Relaxed surfaces of Ni2V4O9 (P-3c1)

Miller indices refer to the conventional cell with roughly a = 5.0 Å, c = 13.6 Å. A slab's termination, or an adsorbate's site, needn't be the most stable one. Unless it was free, the lattice is the bulk crystal's, which may come from another functional.

A (01-12) slab (12 Ni, 54 O and 24 V atoms, net moment 12 μB), relaxed in r2SCAN:
90
Lattice="4.9156 0 0 0 16.2856 0 0 0 24.209" pbc="T T F"
O 4.13 7.897 7.187
O 3.244 16.04 7.187
O 3.361 5.004 7.362
O 4.013 13.147 7.362
O 4.109 2.348 7.514
O 3.264 10.491 7.514
Ni 2.538 6.856 7.789
Ni 4.835 14.999 7.789
V 2.702 1.219 7.869
V 4.807 4.154 7.903
V 4.672 9.362 7.869
V 2.567 12.296 7.903
O 1.554 2.945 8.288
O 0.903 11.087 8.288
O 0.962 0.319 8.371
O 0.976 5.63 8.364
O 1.495 8.462 8.371
O 1.482 13.773 8.364
V 2.496 4.545 9.144
V 4.877 12.688 9.144
V 0.113 1.758 9.172
Ni 0.048 7.145 9.205
V 2.345 9.901 9.172
Ni 2.41 15.288 9.205
O 3.318 0.943 9.578
O 3.229 6.335 9.617
O 4.055 9.085 9.578
O 4.145 14.478 9.617
O 4.212 3.682 9.657
O 3.161 11.824 9.657
O 0.774 1.816 10.862
O 1.717 4.485 10.941
O 1.684 9.959 10.862
O 0.74 12.628 10.941
O 0.836 7.161 10.994
O 1.621 15.304 10.994
Ni 2.47 0.931 11.381
V 2.501 6.371 11.364
Ni 4.904 9.074 11.381
V 4.873 14.514 11.364
V 0.032 3.598 11.472
V 2.426 11.741 11.472
O 3.399 2.525 12.104
O 4.006 5.184 12.104
O 3.399 7.843 12.105
O 3.974 10.668 12.104
O 3.368 13.327 12.104
O 3.974 15.986 12.105
V 0.032 6.771 12.737
V 2.426 14.913 12.737
Ni 4.904 1.294 12.828
V 2.501 3.997 12.845
Ni 2.47 9.437 12.828
V 4.873 12.14 12.845
O 0.836 3.208 13.215
O 1.621 11.35 13.215
O 1.684 0.409 13.347
O 1.717 5.883 13.268
O 0.774 8.552 13.347
O 0.74 14.026 13.268
O 4.055 1.283 14.631
O 3.229 4.033 14.592
O 4.212 6.687 14.552
O 3.318 9.426 14.631
O 4.145 12.176 14.592
O 3.161 14.83 14.552
V 2.345 0.467 15.037
Ni 0.048 3.223 15.004
V 0.113 8.61 15.037
Ni 2.41 11.366 15.004
V 2.496 5.823 15.065
V 4.877 13.966 15.065
O 1.495 1.907 15.838
O 0.976 4.738 15.845
O 0.962 10.049 15.838
O 1.482 12.881 15.845
O 1.554 7.424 15.921
O 0.903 15.567 15.921
V 4.672 1.006 16.34
V 4.807 6.215 16.306
V 2.702 9.149 16.34
V 2.567 14.358 16.306
Ni 2.538 3.512 16.42
Ni 4.835 11.655 16.42
O 4.109 8.02 16.695
O 3.264 16.163 16.695
O 3.361 5.364 16.847
O 4.013 13.507 16.847
O 4.13 2.471 17.021
O 3.244 10.614 17.021

A (10-14) slab (16 Ni, 72 O and 32 V atoms, net moment 16 μB), relaxed in r2SCAN:
120
Lattice="4.9156 0 0 0 21.9702 0 0 0 25.3199" pbc="T T F"
O 3.431 20.651 7.346
O 1.519 2.27 7.43
O 1.494 9.516 7.385
O 4.099 15.436 7.885
O 0.586 12.204 8.092
O 0.847 19.744 8.092
O 4.143 1.317 8.152
O 0.595 4.831 8.17
O 4.075 8.551 8.185
V 4.882 10.329 8.347
V 0.004 21.525 8.332
V 0.114 3.178 8.452
Ni 4.858 6.811 8.541
V 4.838 14.019 8.482
Ni 0.067 18.091 8.527
V 2.372 9.014 8.729
V 2.547 20.134 8.669
V 2.46 1.841 8.767
O 1.674 14.465 8.852
Ni 2.601 16.261 8.889
O 3.167 18.296 8.991
O 3.272 3.573 9.085
Ni 2.346 5.315 9.074
O 1.733 7.254 9.139
O 3.156 10.903 9.057
V 2.238 12.643 9.079
O 1.739 21.959 9.112
O 0.934 2.612 9.944
O 3.927 13.515 9.926
O 0.995 17.179 9.895
O 4.009 20.903 9.923
O 0.918 9.869 9.958
O 3.932 6.191 10.101
O 3.161 1.468 10.79
O 3.184 8.842 10.828
O 1.697 12.473 10.839
O 3.289 16.221 10.771
O 1.743 19.883 10.766
O 1.626 5.221 10.948
V 2.476 18.075 10.901
Ni 2.455 3.426 11.099
V 2.428 7.058 11.058
V 2.474 10.712 11.063
Ni 2.48 14.455 11.092
V 2.473 21.793 11.061
V 0.033 16.674 11.504
Ni 4.889 2.055 11.609
V 4.877 9.397 11.644
Ni 4.881 13.036 11.621
V 0.04 20.418 11.569
V 4.887 5.668 11.667
O 4.092 11.23 11.747
O 4.193 18.592 11.699
O 0.821 0.275 11.761
O 0.756 14.979 11.819
O 4.15 3.991 11.913
O 0.715 7.596 11.856
O 1.519 10.222 12.591
O 1.557 17.565 12.578
O 3.382 21.224 12.551
O 3.359 6.579 12.742
O 3.397 13.921 12.729
O 1.534 2.92 12.769
O 0.766 20.153 13.406
O 4.16 9.164 13.501
O 4.201 16.548 13.464
O 4.094 1.898 13.559
O 0.722 5.552 13.621
O 0.824 12.913 13.573
Ni 0.027 0.119 13.711
Ni 0.034 11.107 13.699
V 0.039 14.747 13.676
V 0.028 18.475 13.652
V 4.875 3.725 13.751
V 4.882 7.47 13.816
Ni 2.436 9.689 14.228
Ni 2.461 20.718 14.221
V 2.443 2.35 14.259
V 2.442 13.432 14.257
V 2.487 17.086 14.262
V 2.439 6.069 14.419
O 3.29 18.923 14.372
O 1.755 0.705 14.53
O 1.627 7.923 14.549
O 3.219 11.671 14.481
O 1.732 15.302 14.492
O 3.173 4.261 14.554
O 0.983 17.952 15.218
O 0.906 3.24 15.397
O 3.921 6.965 15.425
O 0.988 10.629 15.394
O 3.998 14.275 15.362
O 3.981 21.532 15.376
O 3.177 2.185 16.208
V 2.678 11.501 16.241
O 3.182 16.89 16.181
Ni 2.569 18.829 16.246
O 1.643 20.571 16.235
O 1.748 5.847 16.328
O 1.76 13.24 16.263
Ni 2.315 7.883 16.431
O 3.242 9.679 16.468
V 2.455 0.332 16.553
V 2.544 15.13 16.591
V 2.369 4.01 16.651
Ni 4.848 6.053 16.793
V 0.077 10.124 16.838
Ni 0.058 17.332 16.779
V 4.801 20.966 16.867
V 4.912 2.619 16.988
V 0.033 13.814 16.973
O 0.84 15.593 17.134
O 4.321 19.312 17.15
O 0.772 0.857 17.168
O 4.068 4.4 17.228
O 4.33 11.94 17.228
O 0.817 8.708 17.435
O 3.422 14.627 17.935
O 3.397 21.874 17.89
O 1.485 3.493 17.974

A (0001) slab (4 Ni, 18 O and 8 V atoms, net moment 4 μB), relaxed in r2SCAN:
30
Lattice="4.9156 0 0 -2.4578 4.2571 0 0 0 27.9763" pbc="T T F"
Ni 0 2.838 7.707
O 3.303 0.098 8.288
O 0.891 1.348 8.288
O 3.179 2.811 8.288
V 0 0 9.132
V 2.458 1.419 9.444
O 1.528 0.007 10.516
O 4.145 1.32 10.516
O 1.7 2.93 10.516
V 0 2.838 11.506
V 0 0 11.948
O 0.74 1.475 12.771
O -1.551 2.879 12.771
O 0.811 4.161 12.771
Ni 2.458 1.419 13.754
Ni 0 2.838 14.222
O 1.647 0.096 15.206
O 4.009 1.378 15.206
O 1.718 2.782 15.206
V 0 0 16.029
V 2.458 1.419 16.47
O 0.758 1.327 17.46
O -1.687 2.937 17.46
O 0.929 4.25 17.46
V 0 2.838 18.532
V 0 0 18.844
O -0.722 1.446 19.688
O 1.566 2.909 19.688
O -0.845 4.159 19.688
Ni 2.458 1.419 20.269

A (10-15) slab (20 Ni, 90 O and 40 V atoms, net moment 20 μB), relaxed in r2SCAN:
150
Lattice="4.9156 0 0 2.4578 25.4125 0 0 0 27.9809" pbc="T T F"
O 5.831 23.973 7.334
O 3.28 22.996 7.886
O 4.365 1.088 8.342
Ni 2.526 21.323 8.299
V 2.408 24.634 8.444
O 1.519 9.186 8.499
V 4.968 23.241 8.573
O 0.653 4.445 8.707
O 5.638 21.509 8.755
O 3.388 12.756 8.864
V 4.964 2.822 9.026
O 4.097 8.167 9.178
O 4.205 25.037 9.207
Ni 4.879 6.411 9.346
V 2.679 1.298 9.429
O 3.187 3.139 9.371
O 5.68 11.731 9.507
O 3.313 20.171 9.506
V 4.923 9.939 9.552
Ni 2.329 4.863 9.716
V 2.408 8.574 9.777
O 4.291 15.254 9.818
O 6.444 23.908 9.916
O 1.75 6.774 10
V 4.783 13.579 9.95
V 2.439 12.213 10.158
O 5.699 18.945 10.197
O 0.973 2.071 10.355
O 3.197 10.352 10.366
Ni 4.909 17.187 10.36
V 4.926 20.79 10.401
O 1.627 13.922 10.601
O 4.146 22.685 10.568
O 3.942 5.59 10.811
Ni 2.536 15.663 10.751
V 2.372 19.402 10.905
O 3.139 17.623 11.003
O 0.924 9.24 11.096
V 4.878 24.526 11.139
O 3.207 0.917 11.158
O 3.973 12.897 11.393
O 6.592 21.291 11.403
V 2.496 23.101 11.518
O 1.632 4.564 11.583
Ni 2.431 2.783 11.69
O 5.876 16.451 11.841
V 2.449 6.387 11.866
O 3.188 8.173 11.869
O 3.259 24.927 11.891
Ni 4.944 1.335 12.003
O 1.751 11.693 12.142
O 3.989 20.165 12.073
V 4.883 4.923 12.337
V 2.45 10.032 12.302
O 4.164 3.225 12.46
Ni 2.45 13.607 12.608
O 3.27 15.414 12.602
O 5.853 23.825 12.56
O 0.731 6.809 12.71
V 4.899 8.633 12.705
O 6.642 19.059 12.833
V 2.481 17.242 12.879
O 4.1 10.424 13.033
Ni 4.936 12.202 13.003
O 1.526 2.057 13.25
V 4.93 15.784 13.346
V 2.476 20.957 13.274
O 3.22 22.643 13.291
O 3.373 5.713 13.49
O 5.666 14.096 13.46
O 1.548 9.35 13.749
O 4.192 17.704 13.714
V 4.921 19.539 13.676
Ni 2.436 24.589 13.825
O 4.095 0.99 13.924
O 5.736 21.309 14.057
O 3.368 12.949 14.232
Ni 4.937 23.123 14.156
V 4.91 2.761 14.304
O 0.724 4.595 14.266
O 4.165 8.204 14.521
O 6.458 16.586 14.491
V 4.901 6.515 14.635
V 2.44 1.342 14.707
O 3.389 20.242 14.731
O 4.154 25.07 14.69
O 5.731 11.875 14.948
Ni 4.895 10.097 14.978
O 3.19 3.241 15.148
V 2.435 5.058 15.102
V 4.933 13.667 15.276
O 4.184 15.491 15.271
O 1.646 6.886 15.379
Ni 2.466 8.692 15.373
O 6.436 23.887 15.421
O 5.668 19.074 15.521
V 4.948 17.377 15.644
V 2.466 12.268 15.679
O 3.165 10.607 15.839
O 0.927 2.134 15.908
Ni 4.887 20.965 15.978
O 3.955 5.849 16.14
O 1.727 14.126 16.112
V 2.467 15.913 16.115
O 4.115 22.785 16.09
Ni 2.485 19.516 16.291
O 3.283 17.735 16.398
V 4.877 24.611 16.463
O 3.239 1.008 16.578
O 0.943 9.403 16.588
O 6.624 21.382 16.823
V 2.495 23.186 16.842
O 3.992 13.059 16.885
O 1.776 4.677 16.978
V 2.544 2.897 17.075
Ni 2.38 6.636 17.23
O 5.89 16.709 17.17
O 3.289 8.378 17.38
O 3.228 25.027 17.413
V 4.905 1.509 17.579
Ni 4.922 5.113 17.621
O 1.719 11.948 17.615
O 3.942 20.228 17.626
O 4.132 3.354 17.784
V 2.477 10.086 17.823
V 5.048 8.721 18.031
O 3.165 15.526 17.981
O 5.845 23.804 18.065
O 5.54 7.045 18.162
V 2.507 13.726 18.204
Ni 2.586 17.436 18.265
V 4.908 12.36 18.429
O 1.603 2.128 18.474
O 4.152 10.569 18.474
Ni 4.952 15.889 18.635
O 6.645 19.16 18.61
V 2.236 21.001 18.552
O 5.734 14.132 18.802
O 3.169 22.675 18.774
V 4.867 19.478 18.955
O 1.527 9.544 19.117
O 4.194 0.79 19.226
O 4.263 17.854 19.274
V 2.405 24.471 19.408
O 3.396 13.113 19.482
V 4.965 23.078 19.537
O 5.467 21.211 19.639
Ni 2.39 0.976 19.681
O 4.093 24.716 20.095
O 6.458 23.739 20.646

A (11-20) slab (20 Ni, 90 O and 40 V atoms, net moment 20 μB), relaxed in r2SCAN:
150
Lattice="8.5141 0 0 0 13.8827 0 0 0 26.2582" pbc="T T F"
O 0 3.471 7.411
O 5.569 8.105 7.362
O 0.227 8.25 7.449
O 8.287 12.574 7.449
O 2.945 12.719 7.362
O 2.948 3.364 7.463
O 5.566 3.577 7.463
O 2.866 8.226 7.545
O 5.648 12.598 7.545
V 1.406 2.664 8.181
V 7.108 4.278 8.181
Ni 7.116 7.237 8.208
V 4.375 8.84 8.237
V 4.14 11.984 8.237
Ni 1.398 13.587 8.208
Ni 7.058 0.177 8.251
V 4.242 2.146 8.295
V 4.272 4.796 8.295
Ni 1.456 6.764 8.251
V 1.358 9.273 8.287
V 7.156 11.551 8.287
O 2.978 10.443 8.702
O 5.536 10.381 8.702
O 0.141 1.168 8.847
O 2.715 1.184 8.819
O 5.799 5.757 8.819
O 8.373 5.773 8.847
O 5.67 1.218 9.084
O 2.844 5.724 9.084
O 0 10.412 9.166
O 4.257 3.471 9.769
O 1.399 8.192 9.788
O 7.115 12.632 9.788
O 1.309 3.462 9.88
O 7.205 3.479 9.88
O 4.378 8.129 9.851
O 7.026 8.139 9.944
O 1.488 12.685 9.944
O 4.137 12.695 9.851
Ni 2.811 0.275 10.629
V 0.017 2.039 10.592
V 8.497 4.902 10.592
Ni 5.703 6.666 10.629
V 5.716 9.451 10.636
V 2.798 11.373 10.636
V 5.683 2.441 10.695
V 2.831 4.501 10.695
Ni 2.846 7.155 10.701
Ni 5.668 13.669 10.701
V 8.467 9.01 10.76
V 0.047 11.814 10.76
O 7.037 1.201 11.381
O 1.477 5.741 11.381
O 1.389 1.218 11.544
O 4.355 1.172 11.457
O 7.125 5.724 11.544
O 4.159 5.769 11.457
O 1.337 10.392 11.455
O 4.257 10.412 11.549
O 7.177 10.432 11.455
O 0 3.471 12.163
O 5.63 8.207 12.204
O 2.884 12.617 12.204
O 2.95 3.481 12.344
O 5.564 3.461 12.344
O 0.088 8.135 12.362
O 2.79 8.161 12.41
O 5.724 12.663 12.41
O 8.426 12.689 12.362
Ni 7.072 0.241 13.132
V 4.251 2.05 13.111
V 1.408 2.464 13.074
V 7.107 4.477 13.074
V 4.264 4.892 13.111
Ni 1.442 6.7 13.132
Ni 7.072 7.183 13.126
V 4.251 8.991 13.147
V 4.264 11.833 13.147
Ni 1.442 13.641 13.126
V 1.408 9.405 13.184
V 7.107 11.419 13.184
O 2.79 1.22 13.848
O 5.724 5.722 13.848
O 0.088 1.194 13.896
O 8.426 5.748 13.896
O 2.95 10.422 13.914
O 5.564 10.402 13.914
O 5.63 1.265 14.054
O 2.884 5.676 14.054
O 0 10.412 14.096
O 4.257 3.471 14.709
O 1.389 8.159 14.714
O 7.125 12.665 14.714
O 1.337 3.451 14.803
O 7.177 3.49 14.803
O 4.355 8.113 14.801
O 4.159 12.711 14.801
O 7.037 8.142 14.877
O 1.477 12.682 14.877
V 8.467 2.068 15.498
V 0.047 4.873 15.498
Ni 2.846 0.214 15.557
V 5.716 2.51 15.623
V 2.798 4.431 15.623
Ni 5.668 6.728 15.557
Ni 2.811 7.217 15.63
V 5.683 9.382 15.563
V 2.831 11.442 15.563
Ni 5.703 13.607 15.63
V 0.017 8.981 15.666
V 8.497 11.843 15.666
O 7.026 1.198 16.314
O 1.488 5.744 16.314
O 4.378 1.187 16.407
O 4.137 5.754 16.407
O 1.309 10.403 16.378
O 7.205 10.421 16.378
O 1.399 1.251 16.471
O 7.115 5.691 16.471
O 4.257 10.412 16.489
O 0 3.471 17.092
O 5.67 8.159 17.174
O 2.844 12.665 17.174
O 0.141 8.109 17.411
O 2.715 8.125 17.44
O 5.799 12.699 17.44
O 8.373 12.715 17.411
O 5.536 3.44 17.556
O 2.978 3.501 17.556
V 4.375 1.899 18.022
V 1.358 2.331 17.971
V 7.156 4.61 17.971
V 4.14 5.042 18.022
Ni 7.058 7.119 18.007
V 4.242 9.087 17.963
V 4.272 11.737 17.963
Ni 1.456 13.705 18.007
Ni 7.116 0.295 18.05
Ni 1.398 6.646 18.05
V 1.406 9.605 18.077
V 7.108 11.219 18.077
O 2.866 1.285 18.713
O 5.648 5.657 18.713
O 0.227 1.309 18.809
O 8.287 5.633 18.809
O 2.948 10.306 18.796
O 0 10.412 18.847
O 5.566 10.518 18.796
O 5.569 1.163 18.896
O 2.945 5.778 18.896

A (10-12) slab (12 Ni, 54 O and 24 V atoms, net moment 12 μB), relaxed in r2SCAN:
90
Lattice="4.9156 0 0 0 16.2856 0 0 0 26.5279" pbc="T T F"
O 3.962 8.066 7.32
O 3.411 16.209 7.32
V 4.899 0.341 8.157
V 2.475 8.483 8.157
O 1.666 6.867 8.371
O 0.792 15.01 8.371
O 1.477 1.354 8.55
O 0.981 9.497 8.55
V 0.037 7.707 8.901
V 2.421 15.849 8.901
Ni 2.455 5.399 9.274
Ni 0.003 13.542 9.274
O 3.133 3.546 9.546
O 4.24 11.688 9.546
O 3.907 0.751 9.678
O 4.216 6.104 9.671
O 3.466 8.894 9.678
O 3.158 14.246 9.671
V 2.432 2.103 10.155
V 0.026 10.245 10.155
Ni 4.85 4.254 10.26
Ni 2.524 12.397 10.26
O 1.642 0.003 10.74
O 0.815 8.146 10.74
O 0.763 2.588 10.881
O 1.504 5.39 10.94
O 1.695 10.731 10.881
O 0.954 13.533 10.94
V 4.877 0.852 11.418
V 2.497 8.995 11.418
V 0.022 6.575 11.516
V 2.436 14.718 11.516
O 3.333 1.92 11.888
O 4.04 10.063 11.888
O 4.114 4.789 12.064
O 3.21 7.331 12.095
O 3.259 12.932 12.064
O 4.164 15.474 12.095
V 2.453 5.418 12.581
V 0.005 13.56 12.581
Ni 4.897 3.144 12.837
Ni 2.477 11.287 12.837
O 0.737 1.243 13.188
O 1.721 9.386 13.188
O 1.721 3.915 13.34
O 0.957 6.65 13.264
O 0.737 12.057 13.34
O 1.5 14.793 13.264
Ni 2.477 2.014 13.691
Ni 4.897 10.156 13.691
V 2.453 7.883 13.947
V 0.005 16.026 13.947
O 3.21 5.969 14.433
O 4.164 14.112 14.433
O 3.259 0.369 14.464
O 4.114 8.512 14.464
O 4.04 3.238 14.64
O 3.333 11.38 14.64
V 0.022 6.725 15.012
V 2.436 14.868 15.012
V 2.497 4.305 15.11
V 4.877 12.448 15.11
O 1.695 2.57 15.647
O 1.504 7.911 15.588
O 0.763 10.712 15.647
O 0.954 16.053 15.588
O 0.815 5.155 15.788
O 1.642 13.297 15.788
Ni 2.524 0.903 16.268
Ni 4.85 9.046 16.268
V 0.026 3.055 16.373
V 2.432 11.198 16.373
O 3.466 4.407 16.85
O 4.216 7.197 16.857
O 3.907 12.549 16.85
O 3.158 15.34 16.857
O 4.24 1.612 16.982
O 3.133 9.755 16.982
Ni 2.455 7.902 17.254
Ni 0.003 16.044 17.254
V 0.037 5.594 17.627
V 2.421 13.737 17.627
O 0.981 3.804 17.978
O 1.477 11.946 17.978
O 1.666 6.434 18.157
O 0.792 14.576 18.157
V 2.475 4.817 18.371
V 4.899 12.96 18.371
O 3.962 5.235 19.208
O 3.411 13.377 19.208

A (10-14) slab (16 Ni, 72 O and 32 V atoms, net moment 16 μB), relaxed in r2SCAN with the first 54 atoms held:
120
Lattice="4.9156 0 0 0 21.9702 0 0 0 25.2481" pbc="T T F"
O 3.22 2.257 10.804
O 1.713 5.845 10.784
O 1.696 13.242 10.804
O 3.203 16.83 10.784
O 3.267 9.614 10.857
O 1.649 20.599 10.857
V 2.458 0.454 10.995
Ni 2.458 7.82 11.047
V 2.458 11.439 10.995
Ni 2.458 18.805 11.047
V 2.458 4.182 11.076
V 2.458 15.167 11.076
V 0 2.806 11.635
Ni 0 6.425 11.583
V 0 10.063 11.553
V 0 13.791 11.635
Ni 0 17.41 11.583
V 0 21.048 11.553
O 0.762 1.003 11.826
O 4.107 4.631 11.773
O 0.745 8.4 11.846
O 4.153 11.989 11.826
O 0.809 15.616 11.773
O 4.171 19.386 11.846
O 1.554 3.631 12.588
O 3.362 14.616 12.588
O 3.362 7.314 12.732
O 1.524 10.965 12.66
O 1.554 18.3 12.732
O 3.391 21.951 12.66
O 4.171 2.545 13.474
O 0.809 6.315 13.547
O 4.153 9.942 13.494
O 0.745 13.53 13.474
O 4.107 17.3 13.547
O 0.762 20.927 13.494
Ni 0 4.52 13.737
V 0 8.139 13.685
Ni 0 15.506 13.737
V 0 19.125 13.685
V 0 0.882 13.766
V 0 11.868 13.766
V 2.458 6.764 14.243
V 2.458 17.749 14.243
Ni 2.458 3.126 14.273
V 2.458 10.492 14.325
Ni 2.458 14.111 14.273
V 2.458 21.477 14.325
O 1.649 1.332 14.463
O 3.203 5.101 14.536
O 1.696 8.689 14.516
O 3.267 12.317 14.463
O 1.713 16.086 14.536
O 3.22 19.674 14.516
O 1.542 2.971 7.424
O 3.388 6.578 7.433
O 3.374 13.956 7.424
O 1.528 17.563 7.433
O 4.286 9.167 8.126
O 0.629 20.152 8.126
O 4.126 2.013 8.16
O 0.765 5.604 8.167
O 0.79 12.998 8.16
O 4.15 16.589 8.167
V 0.025 3.827 8.38
V 4.773 7.524 8.418
V 4.891 14.812 8.38
V 0.143 18.509 8.418
Ni 4.908 0.278 8.485
Ni 0.007 11.263 8.485
V 2.444 2.456 8.737
V 2.471 13.441 8.737
V 2.43 6.16 8.77
V 2.486 17.145 8.77
O 1.623 7.917 9.031
Ni 2.539 9.683 8.993
O 3.292 18.902 9.031
Ni 2.377 20.668 8.993
O 1.785 0.663 9.085
O 3.206 4.317 9.143
O 3.131 11.648 9.085
O 1.709 15.302 9.143
O 3.963 6.972 9.923
O 0.952 17.958 9.923
O 0.938 3.255 9.978
O 0.945 10.588 10.012
O 3.977 14.24 9.978
O 3.971 21.573 10.012
O 3.957 0.381 15.333
O 0.959 11.367 15.333
O 0.975 4.006 15.438
O 3.959 7.644 15.372
O 3.94 14.991 15.438
O 0.956 18.629 15.372
O 1.695 6.618 16.239
O 3.14 10.277 16.243
O 3.221 17.603 16.239
O 1.776 21.262 16.243
Ni 2.346 1.251 16.348
V 2.639 4.933 16.326
Ni 2.569 12.236 16.348
V 2.277 15.918 16.326
O 3.182 3.048 16.481
O 1.734 14.033 16.481
V 2.44 8.512 16.58
V 2.476 19.497 16.58
V 0.029 3.402 16.825
Ni 0.007 10.69 16.849
V 4.887 14.387 16.825
Ni 4.909 21.675 16.849
V 4.824 7.15 16.952
V 0.091 18.135 16.952
O 0.754 8.912 17.177
O 4.161 19.897 17.177
O 0.649 1.813 17.26
O 4.339 5.268 17.286
O 4.267 12.798 17.26
O 0.577 16.253 17.286
O 3.321 7.94 17.905
O 1.595 18.925 17.905

A (11-21) slab (20 Ni, 90 O and 40 V atoms, net moment 20 μB), relaxed in r2SCAN:
150
Lattice="8.5141 0 0 4.2571 14.0986 0 0 0 27.2891" pbc="T T F"
O 3.078 3.134 7.438
O 8.652 3.085 7.376
O 5.706 3.234 7.492
V 4.319 1.78 8.036
Ni 11.539 13.927 7.99
V 1.505 2.193 8.067
O 5.585 7.717 8.172
O 2.781 0.762 8.275
V 7.215 3.798 8.318
O 8.781 7.855 8.283
O 2.887 7.817 8.378
V 4.326 4.338 8.497
O 5.654 0.569 8.622
O 8.702 0.763 8.643
Ni 10.024 6.256 8.81
Ni 7.157 6.732 8.843
O 11.316 12.235 8.797
O 8.258 12.013 8.976
O 5.648 12.06 9.096
O 5.877 5.166 9.154
O 8.424 5.154 9.202
V 4.399 8.293 9.167
V 9.891 8.723 9.319
O 2.901 5.075 9.462
V 4.123 11.38 9.612
O 4.308 2.773 9.721
V 7.145 10.944 9.707
Ni 7.004 13.594 9.801
O 1.347 2.715 9.851
O 7.217 2.717 9.864
O 5.532 9.694 9.927
O 11.45 9.794 9.921
Ni 9.816 12.937 9.926
V 8.533 1.18 10.422
V 5.674 1.518 10.438
O 8.502 9.645 10.374
O 4.38 7.289 10.624
O 9.921 7.371 10.58
O 7.03 7.284 10.719
V 2.84 3.582 10.84
V 8.496 4 10.798
O 4.3 0.154 10.919
O 7.021 0.182 10.919
O 1.399 0.173 11.064
Ni 5.705 5.716 11.13
Ni 2.848 6.191 11.288
O 4.133 11.734 11.413
O 7.109 11.695 11.359
O 9.977 11.739 11.499
V 5.7 8.454 11.635
O 1.481 4.693 11.71
V 8.457 7.999 11.675
O 4.179 4.664 11.806
O 7.127 4.637 11.869
V 11.332 10.376 11.992
O 8.5 2.313 12.1
O 2.94 2.257 12.244
V 8.54 10.745 12.189
O 5.558 2.24 12.259
Ni 5.674 12.587 12.372
Ni 11.313 13.036 12.455
O 9.839 9.245 12.606
O 7.161 9.261 12.62
V 4.234 0.709 12.732
O 4.247 9.234 12.718
V 1.426 1.144 12.835
O 5.618 6.944 12.961
O 2.778 6.873 13.14
O 8.605 6.859 13.109
V 7.089 3.132 13.173
V 4.263 3.511 13.285
O 4.336 13.857 13.37
O 7.038 13.857 13.354
O 9.88 13.87 13.537
Ni 9.953 5.325 13.602
Ni 7.075 5.775 13.687
O 11.406 11.328 13.752
O 5.733 11.341 13.935
O 8.435 11.341 13.919
V 4.251 7.588 14.004
O 5.737 4.226 14.149
V 9.939 7.967 14.117
O 8.423 4.24 14.18
O 2.896 4.155 14.328
V 7.088 9.956 14.454
O 4.267 1.865 14.571
V 4.28 10.39 14.557
O 1.353 1.839 14.669
O 7.19 1.855 14.683
Ni 9.973 12.162 14.834
Ni 7.097 12.611 14.917
O 5.574 8.842 15.045
O 2.956 8.859 15.031
V 8.488 0.354 15.1
O 8.528 8.787 15.189
V 5.696 0.724 15.297
O 9.901 6.462 15.42
O 4.335 6.435 15.484
V 8.571 3.1 15.614
O 7.033 6.406 15.579
V 2.815 2.645 15.655
O 11.309 13.459 15.79
O 5.662 13.503 15.93
O 8.638 13.464 15.876
Ni 5.666 4.909 16.001
Ni 2.809 5.384 16.159
O 7.115 10.927 16.225
V 5.674 7.518 16.449
O 4.214 10.945 16.371
O 10.007 10.918 16.371
V 8.532 7.099 16.491
O 1.484 3.816 16.57
O 7.107 3.728 16.709
O 4.134 3.81 16.665
O 8.526 1.454 16.915
V 11.354 9.581 16.852
V 8.495 9.919 16.867
O 5.578 1.306 17.368
O 2.982 1.405 17.362
O 7.167 8.384 17.438
O 9.811 8.382 17.425
Ni 11.469 12.261 17.363
Ni 5.767 11.604 17.488
V 1.369 0.155 17.582
O 4.206 8.326 17.569
V 8.648 13.818 17.677
O 5.613 6.025 17.827
V 7.137 2.377 17.971
V 4.115 2.807 18.122
O 2.637 5.934 18.136
O 8.604 5.945 18.087
O 7.123 13.138 18.193
O 4.513 13.185 18.314
Ni 1.357 4.368 18.446
Ni 7.004 4.844 18.479
O 9.969 12.963 18.493
O 8.326 10.336 18.646
O 11.375 10.53 18.668
V 4.188 6.762 18.792
O 5.627 3.282 18.911
O 8.247 3.245 19.006
V 9.813 7.302 18.971
O 5.733 10.337 19.014
O 2.929 3.383 19.117
V 7.009 8.906 19.222
V 4.195 9.32 19.253
Ni 9.746 11.271 19.299
O 2.808 7.866 19.797
O 5.437 7.965 19.851
O 8.376 8.014 19.913
